Relaxed surfaces of CsNiAs (P4/nmm)

Miller indices refer to the conventional cell with roughly a = 4.2 Å, c = 12.2 Å. A slab's termination, or an adsorbate's site, needn't be the most stable one. Unless it was free, the lattice is the bulk crystal's, which may come from another functional.

A (001) slab (2 As, 2 Cs and 2 Ni atoms, net moment 0.5 μB), relaxed in r2SCAN:
6
Lattice="4.0805 0 0 0 4.0805 0 0 0 22.8112" pbc="T T F"
Cs 1.02 1.02 8.227
As 3.06 3.06 10.278
Ni 3.06 1.02 11.406
Ni 1.02 3.06 11.406
As 1.02 1.02 12.533
Cs 3.06 3.06 14.584

A (001) slab with N added as an adsorbate (8 As, 8 Cs, 1 N and 8 Ni atoms, net moment 0.3 μB), relaxed in r2SCAN with the first 16 atoms held:
25
Lattice="8.1609 0 0 0 8.1609 0 0 0 22.8112" pbc="T T F"
Cs 1.02 1.02 6.977
Cs 5.101 1.02 6.977
Cs 1.02 5.101 6.977
Cs 5.101 5.101 6.977
As 3.06 3.06 9.028
As 7.141 3.06 9.028
As 3.06 7.141 9.028
As 7.141 7.141 9.028
Ni 3.06 1.02 10.156
Ni 7.141 1.02 10.156
Ni 1.02 3.06 10.156
Ni 5.101 3.06 10.156
Ni 3.06 5.101 10.156
Ni 7.141 5.101 10.156
Ni 1.02 7.141 10.156
Ni 5.101 7.141 10.156
As 5.1 1.02 11.254
As 1.02 5.1 11.254
As 5.101 5.101 11.278
As 1.02 1.02 11.36
N 1.02 1.02 13.111
Cs 3.066 3.066 13.417
Cs 7.135 3.066 13.416
Cs 3.066 7.135 13.416
Cs 7.135 7.135 13.416

A (001) slab with O added as an adsorbate (8 As, 8 Cs, 8 Ni and 1 O atoms, net moment 1 μB), relaxed in r2SCAN with the first 16 atoms held:
25
Lattice="8.1609 0 0 0 8.1609 0 0 0 22.8112" pbc="T T F"
Cs 1.02 1.02 6.977
Cs 5.101 1.02 6.977
Cs 1.02 5.101 6.977
Cs 5.101 5.101 6.977
As 3.06 3.06 9.028
As 7.141 3.06 9.028
As 3.06 7.141 9.028
As 7.141 7.141 9.028
Ni 3.06 1.02 10.156
Ni 7.141 1.02 10.156
Ni 1.02 3.06 10.156
Ni 5.101 3.06 10.156
Ni 3.06 5.101 10.156
Ni 7.141 5.101 10.156
Ni 1.02 7.141 10.156
Ni 5.101 7.141 10.156
As 1.02 1.02 11.266
As 5.101 1.02 11.313
As 1.02 5.101 11.278
As 5.101 5.101 11.266
O 5.101 1.02 13.125
Cs 3.072 3.049 13.379
Cs 7.129 3.049 13.379
Cs 3.072 7.153 13.379
Cs 7.129 7.153 13.379

A (001) slab with H added as an adsorbate (8 As, 8 Cs, 1 H and 8 Ni atoms, net moment 0.9 μB), relaxed in r2SCAN with the first 16 atoms held:
25
Lattice="8.1609 0 0 0 8.1609 0 0 0 22.8112" pbc="T T F"
Cs 1.02 1.02 6.977
Cs 5.101 1.02 6.977
Cs 1.02 5.101 6.977
Cs 5.101 5.101 6.977
As 3.06 3.06 9.028
As 7.141 3.06 9.028
As 3.06 7.141 9.028
As 7.141 7.141 9.028
Ni 3.06 1.02 10.156
Ni 7.141 1.02 10.156
Ni 1.02 3.06 10.156
Ni 5.101 3.06 10.156
Ni 3.06 5.101 10.156
Ni 7.141 5.101 10.156
Ni 1.02 7.141 10.156
Ni 5.101 7.141 10.156
As 1.02 1.02 11.22
As 5.101 1.02 11.295
As 1.02 5.101 11.295
As 5.101 5.101 11.281
Cs 2.992 2.992 13.4
Cs 7.209 2.992 13.4
Cs 2.992 7.209 13.4
Cs 7.209 7.209 13.4
H 1.02 1.02 14.808

A (001) slab with CO added as an adsorbate (8 As, 1 C, 8 Cs, 8 Ni and 1 O atoms, net moment 1.6 μB), relaxed in r2SCAN with the first 16 atoms held:
26
Lattice="8.1609 0 0 0 8.1609 0 0 0 22.8112" pbc="T T F"
Cs 1.02 1.02 6.977
Cs 5.101 1.02 6.977
Cs 1.02 5.101 6.977
Cs 5.101 5.101 6.977
As 3.06 3.06 9.028
As 7.141 3.06 9.028
As 3.06 7.141 9.028
As 7.141 7.141 9.028
Ni 3.06 1.02 10.156
Ni 7.141 1.02 10.156
Ni 1.02 3.06 10.156
Ni 5.101 3.06 10.156
Ni 3.06 5.101 10.156
Ni 7.141 5.101 10.156
Ni 1.02 7.141 10.156
Ni 5.101 7.141 10.156
As 1.02 1.02 11.272
As 5.099 1.019 11.281
As 1.018 5.1 11.284
As 5.101 5.102 11.28
Cs 3.052 3.056 13.347
Cs 3.038 7.148 13.335
Cs 7.155 7.168 13.35
Cs 7.149 3.025 13.359
C 1.005 1.169 15.319
O 2.091 0.941 15.717

A (001) slab with C added as an adsorbate (8 As, 1 C, 8 Cs and 8 Ni atoms, net moment 0.7 μB), relaxed in r2SCAN with the first 16 atoms held:
25
Lattice="8.1609 0 0 0 8.1609 0 0 0 22.8112" pbc="T T F"
Cs 1.02 1.02 6.977
Cs 5.101 1.02 6.977
Cs 1.02 5.101 6.977
Cs 5.101 5.101 6.977
As 3.06 3.06 9.028
As 7.141 3.06 9.028
As 3.06 7.141 9.028
As 7.141 7.141 9.028
Ni 3.06 1.02 10.156
Ni 7.141 1.02 10.156
Ni 1.02 3.06 10.156
Ni 5.101 3.06 10.156
Ni 3.06 5.101 10.156
Ni 7.141 5.101 10.156
Ni 1.02 7.141 10.156
Ni 5.101 7.141 10.156
As 5.101 1.02 11.246
As 1.02 5.101 11.246
As 5.101 5.101 11.281
As 1.02 1.02 11.406
C 1.02 1.02 13.2
Cs 3.115 3.115 13.435
Cs 7.086 3.115 13.434
Cs 3.115 7.086 13.434
Cs 7.086 7.086 13.434

A (001) slab (2 As, 2 Cs and 2 Ni atoms, net moment 0.5 μB), relaxed in r2SCAN+rVV10:
6
Lattice="4.0805 0 0 0 4.0805 0 0 0 22.7754" pbc="T T F"
Cs 1.02 1.02 8.236
As 3.06 3.06 10.265
Ni 3.06 1.02 11.388
Ni 1.02 3.06 11.388
As 1.02 1.02 12.51
Cs 3.06 3.06 14.54
